Relaxed surfaces of MgNiSb (F-43m)

Miller indices refer to the conventional cell with roughly a = 6.0 Å. A slab's termination, or an adsorbate's site, needn't be the most stable one. Unless it was free, the lattice is the bulk crystal's, which may come from another functional.

A (110) slab (4 Mg, 4 Ni and 4 Sb atoms), relaxed in RPBE:
12
Lattice="4.3487 0 0 0 6.15 0 0 0 20.843" pbc="T T F"
Sb 0 0.051 7.119
Mg 0 3.075 7.187
Ni 2.174 1.432 7.329
Sb 2.174 3.093 9.297
Ni 0 4.659 9.291
Mg 2.174 6.141 9.403
Mg 0 3.066 11.44
Sb 0 0.018 11.546
Ni 2.174 1.584 11.552
Ni 0 4.507 13.514
Mg 2.174 0 13.656
Sb 2.174 3.126 13.724

A (110) slab with H added as an adsorbate (1 H, 8 Mg, 8 Ni and 8 Sb atoms), relaxed in RPBE with the first 12 atoms held:
25
Lattice="4.3487 6.15 0 -4.3487 6.15 0 0 0 20.843" pbc="T T F"
Sb 0 0.051 5.869
Mg 0 3.075 5.937
Sb 0 6.201 5.869
Mg 0 9.225 5.937
Ni -2.174 7.582 6.079
Ni 2.174 7.582 6.079
Sb -2.174 3.093 8.047
Sb 2.174 3.093 8.047
Ni 0 4.659 8.041
Ni 0 10.809 8.041
Mg -2.174 6.141 8.153
Mg 2.174 6.141 8.153
Sb 0 6.18 10.21
Mg 0 9.235 10.202
Sb 0 0.059 10.319
Mg 0 3.129 10.262
Ni -2.173 7.737 10.295
Ni 2.173 7.737 10.295
Ni 0 10.705 12.265
Sb -2.156 3.187 12.419
Sb 2.157 3.186 12.42
Ni -0.001 4.682 12.415
Mg -2.055 6.253 12.498
Mg 2.055 6.252 12.497
H 0.006 6 13.298
